Relaxed structures: amorphous Fe56Co24P20

A learned potential made each cell by melting and quenching, and DFT then relaxed it at 0 K.

A cell of the glass, with its volume free (24 Co, 56 Fe and 20 P atoms), relaxed in r2SCAN:
100
Lattice="10.4972 0 0 0 10.4972 0 0 0 10.4972" pbc="T T T"
Fe 2.26 1.384 0.16
Fe 7.809 5.408 0.207
Fe 3.323 4.23 0.295
Fe 3.141 7.09 0.345
Fe 0.832 7.734 0.381
Co 4.865 2.348 0.461
Fe 6.75 9.193 0.761
Fe 8.898 7.846 0.915
Fe 4.543 0.071 1.062
P 8.937 1.521 1.09
Fe 10.14 5.614 1.068
Fe 1.04 3.435 1.248
Fe 6.733 1.183 1.371
Co 2.436 9.666 1.459
Co 6.356 4.11 1.818
P 6.564 6.51 1.765
Fe 0.461 1.049 1.87
Fe 1.949 5.714 1.885
Fe 9.03 3.603 1.969
Co 4.798 8.117 2.075
Fe 8.586 10.078 2.137
Fe 4.267 5.655 2.247
Co 0.297 9.166 2.257
Co 2.892 1.693 2.351
P 4.28 3.385 2.368
P 6.059 10.004 2.883
Fe 8.447 5.856 2.993
Fe 0.252 7.013 2.97
Co 7.156 8.165 2.974
P 0.283 4.678 3.24
Fe 2.642 7.933 3.171
Fe 5.631 1.69 3.502
Co 8.588 1.691 3.461
Co 3.985 10.181 3.497
Co 1.685 0.031 3.665
P 7.376 3.588 3.731
Co 2.555 3.949 3.677
Fe 0.642 2.375 3.851
Fe 5.994 6.187 3.888
Co 9.194 8.437 3.885
P 10.026 0.021 4.112
P 3.716 5.983 4.408
Fe 5.186 3.974 4.46
Co 5.373 8.516 4.699
Fe 7.591 10.191 4.694
Fe 3.253 1.707 4.773
Co 9.337 3.859 4.795
Fe 1.449 5.884 4.912
Co 0.93 8.466 5.021
P 7.487 7.514 5.13
Fe 9.64 6.506 5.154
P 2.836 9.63 5.351
Fe 7.425 5.101 5.596
Fe 7.114 2.378 5.747
Fe 5.586 0.355 5.766
Co 9.287 1.328 5.757
P 1.593 3.072 5.811
Fe 1.146 0.758 5.987
Fe 3.388 4.423 6.119
Fe 5.28 6.44 6.19
Fe 2.875 7.241 6.276
Fe 9.369 9.007 6.254
P 4.719 2.412 6.352
P 4.588 8.985 6.755
P 9.635 4.992 6.859
Co 6.782 8.68 6.907
Fe 3.565 0.521 7.128
Fe 5.676 4.217 7.118
Co 7.635 0.263 7.247
Fe 0.447 6.981 7.236
Fe 10.354 2.855 7.304
Co 8.22 6.775 7.26
Co 1.407 4.769 7.493
Fe 1.253 9.279 7.576
Fe 9.954 0.375 7.908
Fe 7.887 4.226 8.151
P 8.456 2.049 8.327
Co 1.663 1.082 8.402
Fe 6.096 1.973 8.354
Fe 3.57 3.003 8.423
P 6.288 6.02 8.353
Co 4.567 7.659 8.382
Fe 3.79 5.438 8.467
P 2.261 7.418 8.642
Fe 9.401 8.682 8.722
Fe 5.793 9.975 8.765
Fe 9.502 6.361 9.232
P 4.112 0.992 9.321
P 1.415 3.226 9.357
Fe 7.212 7.878 9.35
Fe 5.692 4.106 9.616
Fe 2.837 9.512 9.564
Co 9.781 4.128 9.736
Fe 8.056 0.103 9.818
Fe 1.469 5.502 9.791
Co 10.216 1.812 9.867
Fe 7.632 2.89 10.335
P 4.833 8.542 10.337
Fe 0.273 10.056 10.293
Fe 5.38 6.298 10.48

A cell of the glass, with its volume free (24 Co, 56 Fe and 20 P atoms), relaxed in r2SCAN:
100
Lattice="10.4934 0 0 0 10.4934 0 0 0 10.4934" pbc="T T T"
Fe 4.309 5.296 0.225
Fe 7.308 1.352 0.297
Co 0.651 9.286 0.403
P 0.427 7.009 0.451
Co 3.217 9.496 0.536
Co 3.076 3.223 0.694
Fe 6.822 4.21 0.684
Fe 0.312 3.108 0.885
Fe 7.14 8.801 0.925
P 10.224 0.757 1.176
Fe 1.885 1.185 1.259
P 3.754 7.213 1.43
Co 4.33 1.215 1.543
Co 7.83 6.319 1.454
Co 1.823 7.911 2.049
Fe 9.517 8.213 1.975
P 6.346 0.143 2.081
Fe 4.874 3.626 2.174
Fe 8.824 3.785 2.204
Fe 0.096 5.721 2.183
Fe 2.721 5.164 2.279
Co 5.45 6.062 2.286
Fe 4.842 8.997 2.337
Fe 8.55 10.429 2.512
Co 6.73 2.236 2.576
P 2.855 10.257 2.592
P 0.691 3.812 3.05
Co 0.029 1.751 3.081
Fe 0.608 9.794 3.096
Fe 2.704 2.624 3.213
Fe 7.01 7.771 3.307
P 8.889 6.448 3.398
Fe 7.008 4.757 3.505
Fe 3.629 6.889 3.817
Fe 4.702 0.688 3.854
Fe 0.606 7.351 3.904
Fe 8.324 2.37 4.423
Co 4.295 4.441 4.355
Fe 7.081 0.097 4.506
P 9.596 0.391 4.523
P 5.844 2.841 4.506
P 5.281 8.736 4.502
Co 3.07 9.212 4.47
Fe 1.691 5.251 4.59
Fe 8.978 8.628 4.609
Fe 1.87 0.782 4.756
Fe 9.627 4.685 4.78
Co 5.69 6.318 4.948
Fe 0.635 2.827 5.178
Fe 8.079 6.454 5.445
P 2.144 7.509 5.504
Co 4.005 2.035 5.561
Fe 0.589 9.336 5.74
Co 7.336 4.153 5.85
P 2.755 3.691 5.954
Co 6.845 8.461 6.032
Co 5.083 10.3 6.154
Fe 10.447 6.92 6.271
Fe 6.641 1.835 6.447
Fe 3.353 5.77 6.381
Fe 4.305 7.953 6.412
Fe 8.53 10.278 6.518
Fe 9.28 2.831 6.712
Co 5.088 3.939 6.825
Co 0.814 4.599 6.945
Fe 2.741 10.431 6.918
P 0.135 0.822 7.094
Fe 6.436 5.948 7.214
Fe 1.799 2.219 7.362
Co 8.941 5.192 7.439
Fe 8.42 7.636 7.652
Fe 2.108 7.945 7.652
Co 4.463 1.535 7.81
P 5.996 8.007 8.068
Fe 10.222 9.252 8.217
P 2.184 5.813 8.347
Fe 8.735 1.229 8.515
Fe 7.476 3.523 8.458
Fe 4.36 6.487 8.512
P 6.433 1.278 8.646
Fe 3.407 3.835 8.571
Fe 4.189 9.296 8.583
Fe 0.045 6.452 8.69
Co 10.176 3.46 8.837
Fe 7.302 9.637 8.765
P 5.603 4.595 9.003
P 1.957 9.556 9.17
Fe 0.544 0.892 9.391
Fe 3.138 1.07 9.609
P 1.635 2.827 9.572
Fe 7.025 6.387 9.683
Fe 2.506 7.366 10.035
Fe 8.959 7.793 10.021
Fe 5.161 2.626 10.158
Fe 1.472 5.016 10.306
Fe 5.393 10.417 10.33
P 8.733 3.05 10.415
Co 9.291 5.224 10.41
Co 5.19 7.884 10.383
Co 8.96 10.11 10.415

A cell of the glass, with its volume free (24 Co, 56 Fe and 20 P atoms), relaxed in r2SCAN:
100
Lattice="10.5065 0 0 0 10.5065 0 0 0 10.5065" pbc="T T T"
Fe 5.143 0.288 0
Co 0.798 10.307 0.023
Fe 1.353 4.15 0.327
P 9.531 1.056 0.526
Fe 7.317 1.777 0.48
Fe 6.031 6.552 0.51
P 3.183 2.61 0.792
Fe 9.125 3.307 0.876
Co 8.975 9.483 0.915
Fe 2.108 8.281 1.007
P 10.083 5.377 1.2
Fe 4.035 4.619 1.256
Fe 0.884 1.973 1.395
Fe 4.965 8.825 1.459
Co 6.322 4.178 1.627
P 3.713 6.793 1.626
Fe 10.364 7.656 1.595
Fe 2.88 0.525 1.777
Co 5.163 1.91 1.896
P 7.325 8.012 1.915
Fe 7.103 0.054 2.147
Fe 8.057 5.695 2.172
Co 1.64 5.902 2.194
Fe 0.681 9.951 2.408
Co 2.369 3.421 2.791
Co 5.567 6.635 2.799
P 4.852 0.029 2.942
Fe 9.323 1.023 2.853
Fe 7.666 2.803 2.917
Fe 10.424 3.759 2.94
P 4.784 3.531 3.233
Fe 9.126 8.854 3.232
Fe 3.326 8.296 3.276
Fe 9.985 6.143 3.726
Fe 6.215 9.001 3.761
Fe 3.523 5.565 3.867
Co 3.745 1.571 4.011
Fe 1.007 1.769 3.99
Fe 7.587 7.088 4.141
Fe 1.09 7.885 4.123
P 2.214 10.262 4.09
P 8.662 4.307 4.325
Fe 6.359 4.941 4.254
Fe 6.342 1.418 4.387
Co 1.429 4.766 4.798
Fe 8.186 10.288 4.851
Co 9.243 2.183 5.027
Fe 5.082 7.285 4.989
Co 4.103 9.708 5.116
Co 0.075 10.243 5.075
P 2.652 2.992 5.246
Co 4.969 3.407 5.393
Fe 9.463 8.01 5.421
Co 8.311 5.734 5.905
Fe 2.723 6.959 5.939
P 6.127 9.796 5.918
Fe 7.287 3.351 5.995
P 0.162 6.103 6.001
Co 2.503 0.841 6.105
Fe 5.049 1.212 6.516
Fe 7.237 7.952 6.47
Co 3.296 4.59 6.605
Fe 5.633 5.647 6.597
P 2.62 9.226 6.711
Fe 7.462 1.098 6.828
Fe 9.741 4.028 7.034
Fe 0.706 8.125 6.975
P 9.731 1.529 7.127
Co 9.205 9.641 7.137
Fe 1.334 2.831 7.179
Fe 4.677 8.19 7.162
P 3.402 2.013 7.822
Fe 5.501 3.303 7.767
P 7.549 4.962 7.845
Fe 0.943 0.049 7.939
Fe 9.344 6.782 7.885
Fe 1.366 5.294 8.008
P 3.718 6.247 7.991
Co 3.699 10.343 8.24
Fe 6.266 9.724 8.252
Fe 8.129 2.838 8.63
Co 6.705 6.976 8.658
P 6.326 1.396 8.835
Fe 2.277 8.114 8.76
P 8.217 8.59 8.802
Fe 8.595 0.414 9.106
Fe 3.201 3.871 9.107
Fe 0.091 2.404 9.238
Co 5.177 5.261 9.288
Co 10.36 8.615 9.295
Co 9.695 4.775 9.357
Fe 4.61 8.177 9.604
Co 2.363 1.521 9.663
Fe 7.399 4.628 10.133
Fe 2.959 6.115 10.137
Fe 0.635 6.581 10.056
Fe 5.334 2.952 10.206
P 2.998 9.915 10.21
Co 6.843 8.955 10.45
Fe 8.579 6.929 10.489

A cell of the glass, with its volume free (24 Co, 56 Fe and 20 P atoms), relaxed in r2SCAN:
100
Lattice="10.5075 0 0 0 10.5075 0 0 0 10.5075" pbc="T T T"
P 2.769 6.988 0.018
Co 5.511 3.774 0.226
Co 9.262 6.124 0.227
Fe 1.062 5.388 0.258
Fe 1.559 3.04 0.465
Fe 8.28 0.484 0.561
P 9.799 2.199 0.637
Fe 2.642 9.172 0.572
Co 0.341 0.197 0.719
Fe 7.06 7.03 0.73
P 6.736 9.327 0.721
Fe 5.763 1.373 0.832
Co 7.607 4.403 1.214
Fe 2.816 0.964 1.406
P 3.935 2.864 1.384
Fe 8.846 8.676 1.363
Fe 4.507 7.408 1.521
Co 4.786 9.738 1.581
Fe 9.82 4.27 1.834
Fe 3.518 5.017 1.924
P 10.364 7.082 1.913
Fe 8.145 2.247 2.192
Co 2.047 6.991 2.277
Fe 5.881 5.523 2.374
P 1.402 4.439 2.54
Fe 6.952 0.092 2.646
Co 0.365 2.114 2.58
Co 8.325 6.248 2.57
Co 0.664 9.068 2.581
Fe 5.956 3.096 2.904
Fe 4.554 1.065 3.046
Fe 6.559 8.05 3.06
Fe 3.082 9.171 3.064
Fe 9.498 0.179 3.236
P 1.647 0.444 3.245
Co 2.732 2.843 3.331
Co 8.03 4.178 3.738
Fe 0.004 5.846 3.777
Fe 9.126 8.006 3.812
Fe 4.232 7.01 3.901
P 9.171 2.338 4.282
Co 4.582 4.542 4.319
Fe 2.431 5.35 4.426
Fe 5.32 9.77 4.425
Fe 6.866 1.536 4.639
Fe 0.406 3.71 4.552
Fe 6.783 6.066 4.623
Fe 1.479 7.795 4.649
P 7.783 9.7 4.611
P 4.633 2.447 4.876
Co 0.755 1.328 5.045
Fe 3.22 0.633 5.168
P 3.502 8.831 5.283
Co 10.188 9.378 5.367
P 10.087 6.946 5.68
Co 8.849 0.89 5.837
Fe 2.408 3.034 5.813
Fe 8.882 4.994 5.784
Fe 6.491 3.704 5.855
Fe 5.565 7.814 5.863
P 4.97 5.652 6.124
Fe 8.129 7.901 6.179
Fe 1.059 5.26 6.427
Co 2.951 7.088 6.494
Co 6.735 10.149 6.459
Co 1.908 9.634 6.558
Fe 10.257 2.942 6.931
P 0.143 0.446 6.966
Fe 4.76 1.487 7.006
Fe 7.063 6.004 7.23
Fe 3.384 4.541 7.294
Co 4.449 9.533 7.306
Co 7.327 1.831 7.447
Fe 0.341 7.994 7.534
Fe 2.16 1.48 7.634
Co 8.876 9.748 7.719
P 8.196 3.897 7.753
P 6.506 8.385 7.827
Fe 9.759 5.799 8.115
Fe 5.65 4.146 8.236
Fe 4.535 6.712 8.21
Co 1.411 3.81 8.457
Fe 1.847 6.273 8.527
Fe 2.726 8.59 8.688
Fe 9.462 1.432 8.837
Co 0.748 10.027 8.798
Fe 8.394 7.618 9.022
Fe 6.777 10.455 8.981
P 5.644 2.003 9.059
Fe 3.493 2.466 9.526
Co 7.507 5.163 9.498
Fe 4.312 0.091 9.562
Fe 9.792 3.905 9.663
Fe 3.427 4.822 9.828
Fe 5.276 8.408 9.795
P 9.448 9.525 9.81
P 2.086 0.712 9.873
Fe 7.641 2.626 9.964
P 5.522 5.911 10.143
Fe 0.52 7.863 10.26
